Relaxed crystal structures

Pb3TiO6 (Cmc21), relaxed in r2SCAN:
{"group": "Cmc2_1", "cell": {"a": 9.422, "b": 12.106, "c": 5.428}, "sites": [["Pb", "4a", 0, 0.092, 0], ["Pb", "8b", 0.1904, 0.3976, 0.0466], ["Ti", "4a", 0, 0.2729, 0.5668], ["O", "4a", 0, 0.234, 0.2396], ["O", "4a", 0, 0.4166, 0.5878], ["O", "8b", 0.1464, 0.0172, 0.2752], ["O", "8b", 0.1466, 0.2148, 0.7567]]}

Pb3TiO6 (C2/m), relaxed in r2SCAN:
{"group": "C2/m", "cell": {"a": 9.844, "b": 5.751, "c": 5.85, "beta": 125.25}, "sites": [["Pb", "2a", 0, 0, 0], ["Pb", "4i", 0.2465, 0, 0.726], ["Ti", "2d", 0, 0.5, 0.5], ["O", "4i", 0.2642, 0, 0.1952], ["O", "8j", 0.0456, 0.258, 0.3101]]}
